Relaxed surfaces of NaHf5Ge5Sb5 (P4/nmm)

Miller indices refer to the conventional cell with roughly a = 3.8 Å, c = 47.2 Å. A slab's termination, or an adsorbate's site, needn't be the most stable one. Unless it was free, the lattice is the bulk crystal's, which may come from another functional.

A (001) slab (10 Ge, 10 Hf, 2 Na and 10 Sb atoms), relaxed in r2SCAN+rVV10:
32
Lattice="3.7895 0 0 0 3.7895 0 0 0 59.6824" pbc="T T F"
Na 0.947 0.947 7.36
Sb 2.842 2.842 9.25
Hf 0.947 0.947 10.599
Ge 2.842 0.947 12.71
Ge 0.947 2.842 12.71
Hf 2.842 2.842 14.834
Sb 0.947 0.947 16.029
Sb 2.842 2.842 17.956
Hf 0.947 0.947 19.144
Ge 2.842 0.947 21.275
Ge 0.947 2.842 21.275
Hf 2.842 2.842 23.406
Sb 0.947 0.947 24.599
Sb 2.842 2.842 26.519
Hf 0.947 0.947 27.711
Ge 2.842 0.947 29.841
Ge 0.947 2.842 29.841
Hf 2.842 2.842 31.972
Sb 0.947 0.947 33.164
Sb 2.842 2.842 35.084
Hf 0.947 0.947 36.276
Ge 2.842 0.947 38.408
Ge 0.947 2.842 38.408
Hf 2.842 2.842 40.539
Sb 0.947 0.947 41.726
Sb 2.842 2.842 43.653
Hf 0.947 0.947 44.848
Ge 2.842 0.947 46.972
Ge 0.947 2.842 46.972
Hf 2.842 2.842 49.083
Sb 0.947 0.947 50.433
Na 2.842 2.842 52.323
